Relaxed point defects in Sr3Ga2P4 (C2/c)

Each is one defect in a periodic cell, named by the atoms that it adds and removes. Nearby atoms may have rearranged, and its site needn't be the most stable one. Unless it was free, the lattice is the bulk crystal's, which may come from another functional.

P in place of one Sr atom (Ga12P25Sr17, charge +1), loosely relaxed in r2SCAN+rVV10:
54
Lattice="0 -10.1873 0 -6.5832 -5.0937 -6.6479 13.1512 0 -6.5642" pbc="T T T"
Sr 6.531 -14.273 -11.603
P 1.694 -7.029 -10.532
P 2.137 -11.03 -10.396
Ga 4.042 -6.357 -10.357
Sr 1.587 -13.978 -10.282
P 8.102 -12 -10.27
P 8.622 -5.876 -10.333
Sr 8.164 -8.903 -9.988
P 5.079 -8.399 -9.715
Sr 5.074 -11.543 -9.496
Ga 2.752 -9.019 -9.396
P 4.439 -4.269 -9.411
Ga 9.238 -3.731 -9.409
Sr -0.02 -11.202 -8.311
Sr 6.595 -6.002 -8.176
P -4.55 -14.465 -7.156
P 2.065 -9.283 -7.152
Ga -2.717 -8.961 -7.178
Ga 10.342 -8.947 -7.187
Ga 3.802 -3.884 -7.119
P 8.7 -3.977 -7.042
Sr -4.968 -11.513 -6.899
P 1.484 -3.317 -6.787
P -5.029 -8.366 -6.729
P 8.14 -8.213 -6.728
Sr 1.545 -6.391 -6.622
P -1.606 -6.896 -6.494
P 11.574 -6.935 -6.487
P 4.886 -12.036 -6.398
Sr 5.033 -8.933 -6.37
Sr -1.661 -3.778 -6.409
Sr 11.662 -3.864 -6.288
P -2.084 -11.025 -6.177
P 8.71 -1.876 -6.155
Ga 2.611 -11.414 -6.09
Ga -3.921 -6.304 -6.062
P 4.442 -5.967 -6.123
P 10.812 -0.959 -6.073
Ga 9.323 -6.26 -5.983
Sr -0.039 -9.201 -4.986
Sr 6.478 -4.135 -4.961
Ga -2.719 -11.408 -3.937
P 2.018 -11.02 -3.818
Ga 3.865 -6.338 -3.847
P 1.537 -6.911 -3.47
Sr 1.563 -3.777 -3.52
P 4.983 -8.399 -3.155
P -1.578 -3.276 -3.166
Sr -1.635 -6.4 -3.116
Sr 4.882 -1.316 -3.096
P -2.114 -9.379 -2.836
Ga 2.653 -8.983 -2.765
P 4.446 -4.264 -2.804
Sr -0.058 -1.025 -1.666

P in place of one Sr atom (Ga12P25Sr17, charge -1), relaxed in r2SCAN+rVV10:
54
Lattice="0 -10.1873 0 -6.5832 -5.0937 -6.6479 13.1512 0 -6.5642" pbc="T T T"
Sr 6.444 -14.322 -11.638
P 8.568 -5.974 -10.453
P 8.082 -12.059 -10.423
P 2.166 -10.925 -10.444
Sr 1.614 -14.006 -10.271
Ga 3.81 -6.319 -10.278
Sr 8.117 -8.977 -9.926
P 1.562 -6.855 -9.689
P 5.026 -8.356 -9.641
Ga 9.234 -3.832 -9.63
Sr 5.058 -11.513 -9.431
P 4.476 -4.216 -9.381
Ga 2.696 -8.939 -9.227
Sr 0.034 -11.165 -8.357
Sr 6.596 -5.981 -8.211
P 8.801 -4.024 -7.321
P -4.568 -14.511 -7.167
Ga -2.704 -8.979 -7.242
Ga 10.32 -9.016 -7.162
Ga 3.867 -3.832 -7.086
P 2.069 -9.36 -7.009
Sr -4.98 -11.549 -6.942
P -5.062 -8.444 -6.8
P 1.516 -3.299 -6.772
P 8.13 -8.226 -6.731
Sr 1.628 -6.388 -6.68
P 8.788 -1.967 -6.607
P 11.564 -6.951 -6.531
P -1.618 -6.922 -6.46
Sr -1.643 -3.788 -6.466
P 4.894 -11.95 -6.353
Sr 5.024 -8.881 -6.328
P -2.071 -11.031 -6.232
Ga -3.951 -6.382 -6.125
Ga 9.301 -6.24 -6.055
P 4.579 -5.871 -6.063
Sr 11.59 -3.887 -6.139
Ga 2.611 -11.434 -5.986
P 10.721 -1.003 -6.013
Sr 6.808 -3.74 -5.032
Sr -0.046 -9.228 -4.949
Ga -2.747 -11.431 -4.003
Ga 3.905 -6.309 -3.85
P 2.023 -11.05 -3.722
Sr 1.591 -3.792 -3.557
P 1.558 -6.919 -3.474
P -1.576 -3.302 -3.311
P 4.987 -8.382 -3.142
Sr -1.682 -6.413 -3.119
Sr 4.942 -1.31 -3.004
P 4.501 -4.239 -2.862
P -2.151 -9.427 -2.83
Ga 2.651 -8.984 -2.752
Sr -0.137 -1.105 -1.646

P in place of one Sr atom (Ga12P25Sr17, charge -3), relaxed in r2SCAN+rVV10:
54
Lattice="0 -10.1873 0 -6.5832 -5.0937 -6.6479 13.1512 0 -6.5642" pbc="T T T"
Sr 6.536 -14.249 -11.582
P 2.243 -11.054 -10.511
P 8.214 -12.047 -10.353
Ga 3.901 -6.376 -10.406
P 8.666 -5.95 -10.436
Sr 8.161 -8.986 -9.891
P 5.067 -8.382 -9.684
P 1.662 -6.967 -9.741
P 4.425 -4.249 -9.428
Ga 9.299 -3.825 -9.425
Ga 2.752 -9.06 -9.312
Sr 5.166 -11.55 -9.238
Sr 0.134 -11.298 -8.442
Sr 6.637 -5.965 -8.246
Ga -2.628 -8.983 -7.245
Ga 10.443 -8.99 -7.156
P 8.799 -4.147 -7.175
Ga 3.82 -3.934 -7.169
P -4.483 -14.467 -7.131
P 2.06 -9.39 -7.073
Sr -4.931 -11.513 -6.888
P 8.231 -8.146 -6.929
P -4.97 -8.416 -6.786
Sr 1.634 -6.4 -6.751
P 6.598 -11.164 -6.564
P 1.537 -3.318 -6.633
P -1.549 -6.907 -6.513
P 11.691 -6.905 -6.543
Sr 4.993 -8.79 -6.399
Sr -1.591 -3.794 -6.397
P -1.981 -11.038 -6.24
Ga 9.376 -6.213 -6.198
Sr 11.543 -3.776 -6.16
P 4.719 -1.979 -6.152
Ga -3.877 -6.352 -6.105
P 4.576 -5.899 -6.097
P 10.975 -0.835 -6.034
Ga 2.512 -11.391 -5.93
Sr 6.862 -3.765 -5.089
Sr 0.007 -9.198 -4.964
Sr 8.25 -9.194 -4.176
Ga -2.642 -11.433 -3.991
Ga 3.944 -6.3 -3.868
P 2.032 -11.007 -3.665
P 1.599 -6.898 -3.47
Sr 1.66 -3.776 -3.478
P 5.019 -8.388 -3.159
P -1.496 -3.296 -3.248
Sr -1.627 -6.397 -3.054
Sr 5.034 -1.294 -3.128
P -2.064 -9.395 -2.862
P 4.59 -4.261 -2.843
Ga 2.7 -8.949 -2.721
Sr -0.092 -1.044 -1.58

P in place of one Sr atom (Ga12P25Sr17, charge -5), loosely relaxed in r2SCAN+rVV10:
54
Lattice="0 -10.1873 0 -6.5832 -5.0937 -6.6479 13.1512 0 -6.5642" pbc="T T T"
P 6.426 -4.052 -11.036
Ga 3.781 -6.407 -10.704
P 2.041 -11.039 -10.438
Sr 1.629 -14.003 -10.274
P 9.141 -5.985 -10.299
Sr 8.367 -8.828 -10.091
P 1.459 -6.939 -10.097
Sr 5.097 -11.683 -9.953
P 4.565 -4.298 -10.015
P 8.358 -11.834 -9.855
P 4.971 -8.413 -9.854
Ga 2.651 -9.008 -9.392
Ga 9.251 -3.828 -9.347
Sr 6.572 -5.897 -8.691
Sr -0.086 -11.333 -8.23
Ga 3.622 -3.878 -7.582
P -4.16 -14.463 -7.153
Ga -2.71 -9.044 -7.16
P 2.026 -9.37 -7.135
Ga 10.468 -8.947 -7.067
P 8.516 -4.206 -7.116
P 8.099 -8.355 -6.866
Sr 1.607 -6.279 -6.92
Sr 7.898 -11.492 -6.822
P -4.983 -8.391 -6.705
P 4.88 -12.034 -6.643
Sr 4.941 -8.825 -6.588
P -1.466 -6.996 -6.517
P 11.402 -6.773 -6.502
P 4.497 -5.89 -6.363
Sr 11.455 -3.77 -6.368
P 1.215 -3.181 -6.351
Sr -5.266 -11.984 -6.265
P 10.713 -0.991 -6.344
P -2.194 -11.066 -6.069
Ga 9.104 -6.254 -6.128
Ga 2.626 -11.472 -5.997
Ga -3.75 -6.335 -6.038
Sr -1.583 -3.787 -5.898
Sr 0.061 -9.263 -4.965
Sr 6.449 -4.135 -5.017
Ga 3.955 -6.306 -4.085
Ga -2.506 -11.3 -3.69
P 2.129 -10.984 -3.698
P 5.161 -8.358 -3.452
P 1.692 -6.916 -3.506
Sr 1.613 -3.72 -3.302
Sr -1.277 -6.386 -2.969
Sr 4.989 -1.276 -2.961
P -1.47 -3.194 -2.921
Ga 2.892 -8.931 -2.761
P 4.515 -4.293 -2.806
P -1.866 -9.239 -2.748
Sr 0.078 -0.77 -1.243

P in place of one Sr atom (Ga12P25Sr17, charge -2, atomic moments summing to 0.5 μB), loosely relaxed in r2SCAN+rVV10:
54
Lattice="0 -10.1873 0 -6.5832 -5.0937 -6.6479 13.1512 0 -6.5642" pbc="T T T"
Sr 6.586 -14.312 -11.596
Sr 1.621 -14.153 -10.656
P 2.168 -11.066 -10.492
Ga 3.876 -6.39 -10.455
P 8.699 -5.942 -10.429
P 8.194 -12.026 -10.292
Sr 8.198 -8.933 -9.974
Sr 5.066 -11.555 -9.754
P 1.645 -6.98 -9.777
P 5.049 -8.432 -9.73
P 4.443 -4.285 -9.464
Ga 9.283 -3.822 -9.401
Ga 2.738 -9.069 -9.295
Sr 0.103 -11.243 -8.374
Sr 6.62 -6.024 -8.284
Ga -2.631 -8.957 -7.246
P 8.723 -4.153 -7.161
Ga 3.87 -3.974 -7.206
P -4.463 -14.452 -7.144
P 2.076 -9.367 -7.05
Ga 10.417 -9.024 -7.135
Sr -4.938 -11.507 -6.863
P 8.204 -8.211 -6.9
P -4.965 -8.403 -6.796
Sr 1.631 -6.404 -6.752
P 1.611 -3.294 -6.689
P 4.8 -11.999 -6.557
P -1.536 -6.895 -6.492
P 11.65 -6.906 -6.455
Sr 5.052 -8.874 -6.421
Sr -1.581 -3.777 -6.394
Sr 11.512 -3.746 -6.285
P -1.999 -11.016 -6.217
Ga 9.316 -6.227 -6.198
Ga -3.863 -6.34 -6.109
P 4.566 -5.938 -6.11
P 11.001 -0.853 -6.059
Ga 2.579 -11.387 -5.939
P 6.682 -11.316 -5.807
Sr 6.768 -3.98 -5.038
Sr 0.015 -9.19 -4.95
Ga -2.651 -11.418 -3.96
Ga 3.934 -6.284 -3.86
P 2.102 -11 -3.687
P 1.593 -6.88 -3.457
Sr 1.649 -3.757 -3.483
P -1.509 -3.286 -3.226
P 5.027 -8.335 -3.146
Sr 5.059 -1.253 -3.066
Sr -1.615 -6.4 -3.03
P 4.569 -4.225 -2.864
P -2.058 -9.376 -2.844
Ga 2.724 -8.922 -2.729
Sr -0.054 -1.022 -1.607

P in place of one Ga atom (Ga11P25Sr18, charge +1, atomic moments summing to 0.5 μB), loosely relaxed in r2SCAN+rVV10:
54
Lattice="0 -10.1873 0 -6.5832 -5.0937 -6.6479 13.1512 0 -6.5642" pbc="T T T"
Sr 6.585 -14.277 -11.507
P 2.087 -10.973 -10.498
Ga 3.868 -6.313 -10.473
P 8.756 -5.913 -10.283
Sr 1.595 -13.949 -10.174
Sr 8.167 -8.844 -10.116
P 1.548 -6.905 -10.12
P 8.079 -11.939 -10.033
P 5.008 -8.361 -9.754
Sr 4.964 -11.493 -9.653
Ga 2.682 -8.945 -9.385
P 4.461 -4.26 -9.412
P 9.278 -3.981 -9.353
Sr 0.002 -11.183 -8.294
Sr 6.491 -6.134 -8.225
Ga -2.673 -8.951 -7.175
P 8.723 -4.278 -7.246
P -4.508 -14.432 -7.098
P 2.091 -9.351 -7.124
Ga 10.487 -8.975 -7.137
Ga 3.873 -3.863 -7.148
Sr -4.965 -11.48 -6.858
Sr 1.604 -6.406 -6.91
Sr 8.184 -11.467 -6.846
P 1.556 -3.279 -6.759
P 8.152 -8.383 -6.75
P -4.998 -8.33 -6.747
P 4.997 -11.991 -6.455
P -1.557 -6.893 -6.47
P 11.614 -6.917 -6.42
Sr -1.598 -3.77 -6.43
Sr 4.953 -8.884 -6.304
Sr 11.567 -3.789 -6.251
Ga 2.675 -11.411 -6.056
P -2.087 -11.026 -6.131
Ga 9.302 -6.361 -6.089
Ga -3.847 -6.284 -6.079
P 4.467 -5.929 -6.089
P 11.077 -0.841 -6.074
Sr 0.021 -9.196 -4.971
Sr 6.566 -4.066 -4.982
Ga -2.76 -11.398 -3.888
P 2.088 -11.028 -3.78
Ga 3.889 -6.333 -3.828
Sr 1.651 -3.797 -3.579
P 1.575 -6.91 -3.426
P 5.009 -8.385 -3.117
P -1.753 -3.352 -3.141
Sr 4.98 -1.315 -3.055
Sr -1.511 -6.476 -3.032
P -2.1 -9.374 -2.843
P 4.49 -4.262 -2.801
Ga 2.687 -8.969 -2.714
Sr -0.005 -1.004 -1.646

Sr in place of one P atom (Ga12P23Sr19, charge +1), loosely relaxed in r2SCAN+rVV10:
54
Lattice="0 -10.1873 0 -6.5832 -5.0937 -6.6479 13.1512 0 -6.5642" pbc="T T T"
Sr 6.572 -14.275 -11.658
Ga 3.868 -6.383 -10.609
P 2.02 -11.053 -10.368
Sr 8.251 -8.865 -10.347
P 8.618 -5.799 -10.173
Sr 1.646 -13.959 -10.081
P 8.083 -11.912 -10.064
P 4.924 -8.483 -10.092
P 1.559 -6.924 -10.099
Sr 4.901 -11.444 -9.901
Ga 2.67 -9.011 -9.364
P 4.526 -4.404 -9.423
Ga 9.656 -3.676 -9.151
Sr 6.338 -6.754 -8.287
Sr 0.036 -11.182 -8.178
Sr 7.041 -3.742 -8.095
P -4.458 -14.416 -7.103
P 2.201 -9.387 -7.072
Ga -2.718 -8.925 -7.1
Ga 10.408 -8.859 -7.127
Ga 3.89 -3.983 -7.144
Sr -5.018 -11.481 -6.902
Sr 8.263 -11.278 -6.774
P -5.03 -8.316 -6.805
Sr 1.661 -6.478 -6.799
P 1.628 -3.345 -6.736
P 5.123 -12.119 -6.571
P 8.067 -8.445 -6.594
P 11.425 -6.807 -6.454
Sr 11.499 -3.763 -6.543
P -1.601 -6.892 -6.328
Sr -1.588 -3.751 -6.335
Ga 8.907 -6.082 -6.159
P 11.081 -0.797 -6.17
Ga 2.763 -11.495 -6.101
P -2.138 -10.996 -6.118
P 4.567 -6.002 -6.054
Sr 4.925 -9.028 -5.914
Ga -3.948 -6.255 -5.933
Sr 0.03 -9.218 -4.931
Sr 6.548 -4.126 -4.743
Ga -2.676 -11.4 -3.868
P 2.264 -11.011 -3.82
Ga 3.948 -6.331 -3.758
P 1.623 -6.92 -3.458
Sr 1.688 -3.768 -3.549
P -1.289 -3.194 -3.317
Sr -1.601 -6.399 -3.072
P 5.081 -8.365 -2.942
P -2.106 -9.335 -2.813
Sr 5.017 -1.335 -2.772
Ga 2.751 -8.953 -2.71
P 4.514 -4.265 -2.702
Sr 0.084 -0.951 -1.707

Sr in place of one P atom (Ga12P23Sr19, charge +3), loosely relaxed in r2SCAN+rVV10:
54
Lattice="0 -10.1873 0 -6.5832 -5.0937 -6.6479 13.1512 0 -6.5642" pbc="T T T"
Sr 5.183 -9.078 -12.377
Sr 6.26 -14.387 -11.624
Ga 3.843 -6.41 -10.388
P 8.089 -11.971 -10.301
P 2.183 -10.986 -10.33
P 8.611 -5.808 -10.328
Sr 1.629 -13.875 -9.987
Sr 8.196 -8.834 -10.039
P 1.538 -6.917 -9.939
Sr 4.988 -11.572 -9.462
P 5.03 -8.394 -9.504
P 4.487 -4.325 -9.363
Ga 2.685 -8.985 -9.214
Sr 9.332 -3.57 -8.255
Sr 0.036 -11.101 -8.239
Sr 6.498 -6.168 -8.167
Ga -2.707 -9.019 -7.174
Ga 10.323 -8.955 -7.12
Ga 3.895 -3.906 -7.08
Sr -5.041 -11.52 -6.962
P 2.101 -9.366 -6.962
P -4.422 -14.509 -6.943
Sr 1.612 -6.457 -6.761
P -5.072 -8.446 -6.749
Sr -1.362 -3.828 -6.698
P 1.622 -3.268 -6.722
P 8.091 -8.306 -6.601
P 11.471 -6.911 -6.482
P -1.595 -6.969 -6.412
P 5.025 -12.05 -6.346
P -2.125 -11.076 -6.19
Sr 7.907 -11.149 -6.247
Sr 4.925 -8.857 -6.226
Ga 9.12 -6.087 -6.062
P 10.83 -1.107 -6.145
Ga -3.889 -6.494 -6.017
P 4.492 -5.94 -6.038
Ga 2.695 -11.417 -5.93
Sr -0.02 -9.266 -4.895
Sr 6.607 -4.17 -4.834
Ga -3.802 -3.72 -4.664
Ga -2.712 -11.295 -3.959
Ga 3.894 -6.32 -3.785
P 2.116 -11.017 -3.62
Sr 1.627 -3.794 -3.602
P -1.607 -3.297 -3.604
P 1.575 -6.94 -3.426
P 5.058 -8.371 -3.1
Sr -1.566 -6.409 -3.137
Sr 4.994 -1.371 -2.992
P -2.107 -9.365 -2.764
P 4.467 -4.268 -2.78
Ga 2.757 -8.917 -2.701
Sr -0.083 -1.138 -1.622

Sr in place of one P atom (Ga12P23Sr19, charge +5), loosely relaxed in r2SCAN+rVV10:
54
Lattice="0 -10.1873 0 -6.5832 -5.0937 -6.6479 13.1512 0 -6.5642" pbc="T T T"
Sr 5.324 -9.072 -12.342
Sr 6.277 -14.404 -11.605
P 2.113 -10.831 -10.54
Ga 3.821 -6.377 -10.406
P 8.609 -5.778 -10.25
P 8.094 -11.981 -10.231
Sr 8.248 -8.819 -10.054
Sr 1.555 -13.907 -9.91
P 1.516 -6.908 -9.947
P 5.05 -8.357 -9.505
Sr 4.974 -11.536 -9.38
P 4.444 -4.286 -9.396
Ga 2.731 -8.906 -9.256
Sr -0.015 -11.086 -8.274
Sr 6.433 -6.153 -8.172
Sr 9.408 -3.565 -8.217
Ga 10.373 -9.121 -7.217
P 2.094 -9.386 -7.058
Ga -2.709 -8.988 -7.125
Ga 3.859 -3.891 -7.105
Sr -4.966 -11.501 -6.992
P -4.437 -14.496 -6.918
Sr 1.581 -6.456 -6.752
P 1.597 -3.231 -6.776
P -5.052 -8.419 -6.71
P 8.127 -8.352 -6.66
Sr -1.384 -3.803 -6.69
P 11.571 -6.961 -6.587
P -1.6 -6.947 -6.385
P 5.006 -12.033 -6.343
Sr 7.865 -11.159 -6.229
P -2.111 -11.062 -6.19
Sr 4.87 -8.839 -6.183
P 10.821 -1.165 -6.164
Ga 2.68 -11.406 -5.955
Ga -3.889 -6.465 -5.976
P 4.459 -5.916 -6.042
Ga 9.472 -6.712 -5.765
Sr 0.01 -9.267 -4.935
Sr 6.39 -4.071 -4.778
Ga -3.812 -3.711 -4.633
Ga -2.701 -11.305 -3.965
Ga 3.857 -6.304 -3.777
P 2.114 -11.002 -3.653
Sr 1.603 -3.772 -3.66
P -1.61 -3.289 -3.589
P 1.561 -6.937 -3.441
Sr -1.546 -6.397 -3.213
P 5.037 -8.348 -3.097
Sr 4.941 -1.338 -2.916
P -2.058 -9.373 -2.821
Ga 2.734 -8.908 -2.71
P 4.393 -4.249 -2.741
Sr -0.041 -1.13 -1.633

Sr in place of one P atom (Ga12P23Sr19, charge -1), loosely relaxed in r2SCAN+rVV10:
54
Lattice="0 -10.1873 0 -6.5832 -5.0937 -6.6479 13.1512 0 -6.5642" pbc="T T T"
Sr 6.582 -14.325 -11.547
P 2.04 -11.008 -10.411
Ga 3.874 -6.303 -10.439
Sr 1.554 -13.959 -10.264
P 8.085 -11.936 -10.208
Sr 8.112 -8.81 -10.171
P 1.533 -6.975 -10.15
P 8.677 -5.838 -10.241
Sr 4.962 -11.478 -9.895
P 4.934 -8.365 -9.668
P 4.431 -4.257 -9.462
Ga 2.618 -9.012 -9.172
Ga 9.235 -3.781 -8.907
Sr -0.012 -11.176 -8.282
Sr 6.531 -6.04 -8.19
Sr 8.006 -11.501 -7.18
Ga -2.663 -8.931 -7.183
Ga 3.82 -3.89 -7.207
P -4.448 -14.446 -7.097
Ga 10.397 -9.034 -7.132
Sr 12.045 -3.892 -7.072
P 2.028 -9.348 -6.983
Sr 1.518 -6.427 -6.948
Sr -4.93 -11.547 -6.839
P 8.009 -8.6 -6.793
P -4.933 -8.32 -6.758
P 1.534 -3.295 -6.834
P 4.994 -12.06 -6.528
P -1.538 -6.882 -6.454
Sr 4.942 -8.93 -6.357
P 11.546 -6.924 -6.431
Sr -1.57 -3.743 -6.398
Ga 9.009 -6.433 -6.336
P -2.071 -10.997 -6.171
Ga 2.692 -11.45 -6.074
P 4.339 -5.988 -6.134
P 11.021 -1.006 -6.107
Ga -3.853 -6.269 -5.956
Sr 9.556 -3.69 -5.532
Sr 6.349 -4.201 -4.96
Sr -0.024 -9.201 -4.917
Ga -2.717 -11.473 -3.927
P 2.141 -11.011 -3.795
Ga 3.835 -6.335 -3.837
Sr 1.622 -3.764 -3.68
P 1.535 -6.916 -3.384
P -1.354 -3.227 -3.367
P 5.027 -8.359 -3.147
Sr -1.632 -6.418 -3.146
Sr 4.977 -1.311 -3.052
P -2.162 -9.388 -2.843
P 4.454 -4.251 -2.792
Ga 2.716 -8.958 -2.726
Sr 0.045 -0.902 -1.697

Sr in place of one P atom (Ga12P23Sr19, charge +2, atomic moments summing to 0.5 μB), relaxed in r2SCAN+rVV10:
54
Lattice="0 -10.1873 0 -6.5832 -5.0937 -6.6479 13.1512 0 -6.5642" pbc="T T T"
Sr 5.235 -9.03 -12.464
Sr 6.299 -14.374 -11.621
Ga 3.834 -6.402 -10.417
P 2.148 -11.009 -10.312
P 8.63 -5.791 -10.345
P 8.087 -11.915 -10.195
Sr 1.602 -13.899 -9.996
Sr 8.218 -8.822 -10.04
P 1.527 -6.927 -9.984
Sr 4.991 -11.563 -9.508
P 5.012 -8.393 -9.545
P 4.473 -4.326 -9.376
Ga 2.669 -8.991 -9.236
Sr 9.308 -3.631 -8.273
Sr 0.008 -11.135 -8.213
Sr 6.49 -6.178 -8.19
P -4.531 -14.534 -7.076
Ga -2.689 -9.025 -7.135
Ga 10.338 -8.937 -7.104
Ga 3.886 -3.915 -7.095
P 2.092 -9.373 -6.983
Sr -5.006 -11.539 -6.927
Sr 1.592 -6.456 -6.781
P -5.029 -8.445 -6.724
P 1.601 -3.297 -6.741
P 8.083 -8.31 -6.605
Sr -1.423 -3.831 -6.632
P 5.027 -12.061 -6.374
Sr 7.922 -11.174 -6.358
P -1.59 -6.953 -6.414
P 11.469 -6.888 -6.445
Sr 4.912 -8.871 -6.216
P -2.114 -11.086 -6.12
P 10.849 -1.069 -6.141
Ga 2.691 -11.443 -5.973
Ga -3.9 -6.445 -6.036
Ga 9.106 -6.086 -6.037
P 4.485 -5.948 -6.042
Sr -0.018 -9.257 -4.881
Sr 6.593 -4.169 -4.84
Ga -3.739 -3.657 -4.705
Ga -2.683 -11.324 -3.859
Ga 3.887 -6.328 -3.779
P 2.125 -11.04 -3.691
Sr 1.617 -3.796 -3.593
P 1.571 -6.937 -3.434
P -1.48 -3.266 -3.356
P 5.031 -8.38 -3.082
Sr -1.553 -6.374 -3.131
Sr 4.982 -1.365 -2.994
P 4.471 -4.28 -2.754
P -2.087 -9.332 -2.739
Ga 2.711 -8.955 -2.717
Sr -0.046 -1.145 -1.639

Sr in place of one P atom (Ga12P23Sr19, charge +4, atomic moments summing to 0.3 μB), loosely relaxed in r2SCAN+rVV10:
54
Lattice="0 -10.1873 0 -6.5832 -5.0937 -6.6479 13.1512 0 -6.5642" pbc="T T T"
Sr 5.257 -9.054 -12.369
Sr 6.267 -14.384 -11.614
P 2.152 -10.944 -10.359
Ga 3.837 -6.388 -10.394
P 8.087 -11.976 -10.273
P 8.606 -5.796 -10.305
Sr 8.218 -8.828 -10.061
Sr 1.6 -13.898 -9.942
P 1.532 -6.912 -9.947
P 5.032 -8.377 -9.512
Sr 4.992 -11.552 -9.417
P 4.472 -4.304 -9.374
Ga 2.7 -8.941 -9.228
Sr 0 -11.099 -8.24
Sr 6.468 -6.163 -8.174
Sr 9.346 -3.586 -8.241
Ga -2.706 -9.004 -7.161
Ga 10.342 -9.025 -7.163
Ga 3.888 -3.902 -7.084
Sr -5.008 -11.508 -6.977
P 2.095 -9.377 -7.003
P -4.431 -14.5 -6.936
Sr 1.602 -6.455 -6.756
P -5.063 -8.432 -6.743
Sr -1.37 -3.821 -6.696
P 1.616 -3.254 -6.746
P 8.1 -8.329 -6.625
P 11.483 -6.913 -6.533
P -1.596 -6.959 -6.407
P 5.019 -12.043 -6.339
Sr 7.89 -11.161 -6.244
P -2.126 -11.068 -6.185
Sr 4.896 -8.852 -6.204
P 10.83 -1.115 -6.151
Ga -3.889 -6.479 -6.009
P 4.482 -5.935 -6.04
Ga 2.69 -11.414 -5.94
Ga 9.26 -6.384 -5.905
Sr -0.006 -9.266 -4.912
Sr 6.531 -4.139 -4.816
Ga -3.806 -3.714 -4.653
Ga -2.708 -11.3 -3.955
Ga 3.885 -6.316 -3.783
P 2.116 -11.008 -3.635
Sr 1.623 -3.783 -3.627
P -1.611 -3.293 -3.597
P 1.573 -6.938 -3.435
Sr -1.555 -6.4 -3.191
P 5.054 -8.364 -3.099
Sr 4.975 -1.359 -2.971
P -2.088 -9.363 -2.788
P 4.445 -4.26 -2.771
Ga 2.751 -8.912 -2.706
Sr -0.065 -1.129 -1.632

Sr in place of one Ga atom (Ga11P24Sr19, charge -1), loosely relaxed in r2SCAN+rVV10:
54
Lattice="0 -10.1873 0 -6.5832 -5.0937 -6.6479 13.1512 0 -6.5642" pbc="T T T"
Sr 6.523 -14.319 -11.675
Ga 3.9 -6.338 -10.457
P 8.569 -6.068 -10.518
P 7.962 -11.639 -10.431
P 2.155 -11.093 -10.22
Sr 1.624 -13.972 -10.065
Sr 8.157 -8.821 -10.123
P 1.561 -6.896 -10.007
P 4.997 -8.366 -9.674
Sr 5.055 -11.518 -9.627
P 4.54 -4.281 -9.43
Ga 2.695 -8.974 -9.302
Sr 9.244 -3.65 -9.317
Sr 0 -11.19 -8.239
Sr 6.651 -6.098 -8.199
P -4.485 -14.461 -7.177
Ga -2.73 -8.953 -7.219
Ga 10.403 -8.99 -7.163
Ga 3.911 -3.886 -7.168
P 2.092 -9.347 -7.052
Sr -5.012 -11.49 -6.945
P -5.053 -8.413 -6.931
Sr 1.587 -6.425 -6.801
P 1.599 -3.307 -6.784
P 8.656 -4.291 -6.696
P 8.115 -8.419 -6.641
Sr 8.108 -1.346 -6.574
P -1.581 -6.91 -6.496
P 11.519 -6.945 -6.474
P 5.015 -12.018 -6.428
Sr -1.607 -3.775 -6.447
Sr 4.97 -8.874 -6.32
P -2.108 -10.994 -6.229
Ga -3.94 -6.383 -6.157
Ga 2.7 -11.424 -6.053
P 4.489 -5.945 -6.116
Sr 11.59 -3.841 -6.141
P 11.014 -0.895 -6.122
Ga 9.244 -6.377 -5.855
Sr -0.018 -9.232 -4.959
Sr 6.556 -4.176 -4.819
Ga -2.707 -11.34 -4.012
Ga 3.892 -6.317 -3.852
P 2.152 -10.996 -3.792
Sr 1.667 -3.751 -3.603
P 1.564 -6.903 -3.505
P -1.247 -3.145 -3.452
Sr -1.631 -6.391 -3.162
P 5.047 -8.361 -3.137
Sr 4.988 -1.314 -3.025
P -2.101 -9.343 -2.854
Ga 2.709 -8.94 -2.768
P 4.498 -4.26 -2.799
Sr -0.026 -1.043 -1.708

Ga in place of one P atom (Ga13P23Sr18, charge -2), loosely relaxed in r2SCAN+rVV10:
54
Lattice="0 -10.1873 0 -6.5832 -5.0937 -6.6479 13.1512 0 -6.5642" pbc="T T T"
Sr 6.589 -14.281 -11.563
Ga 3.855 -6.327 -10.476
P 2.067 -11.028 -10.374
P 8.703 -5.967 -10.408
Sr 1.583 -13.972 -10.18
Ga 7.99 -11.912 -10.073
Sr 8.189 -8.9 -10.117
P 1.525 -6.914 -10.063
P 4.98 -8.358 -9.762
Sr 4.968 -11.5 -9.69
P 4.449 -4.27 -9.434
Ga 9.199 -3.784 -9.407
Ga 2.67 -8.964 -9.339
Sr -0.019 -11.203 -8.278
Sr 6.603 -6.075 -8.286
P -4.478 -14.455 -7.155
Ga -2.654 -8.976 -7.207
Ga 10.457 -8.955 -7.161
Ga 3.871 -3.88 -7.167
P 2.088 -9.351 -7.076
P 8.687 -4.299 -7.078
Sr 8.17 -11.532 -6.872
Sr 1.59 -6.407 -6.856
Sr -4.952 -11.498 -6.787
P -4.982 -8.386 -6.828
P 8.126 -8.389 -6.713
P 1.547 -3.305 -6.748
P -1.547 -6.893 -6.511
P 4.971 -12.016 -6.438
Sr 5.001 -8.897 -6.41
P 11.554 -6.929 -6.425
Sr 11.561 -3.81 -6.344
P -2.02 -11.003 -6.151
Sr -1.647 -3.763 -6.246
Ga -3.882 -6.34 -6.099
P 4.493 -5.947 -6.144
P 11.043 -0.849 -6.084
Ga 2.668 -11.431 -6.035
Ga 9.25 -6.335 -6.001
Sr 6.597 -4.107 -4.958
Sr -0.012 -9.175 -4.936
Ga -2.789 -11.365 -3.856
Ga 3.892 -6.318 -3.884
P 2.097 -11.023 -3.778
P 1.582 -6.896 -3.458
Sr 1.59 -3.786 -3.504
P 5.019 -8.377 -3.185
P -1.526 -3.293 -3.129
Sr -1.623 -6.366 -3.006
Sr 4.974 -1.308 -3.044
P -2.007 -9.307 -2.823
Ga 2.7 -8.954 -2.751
P 4.498 -4.257 -2.839
Sr -0.023 -1.011 -1.665
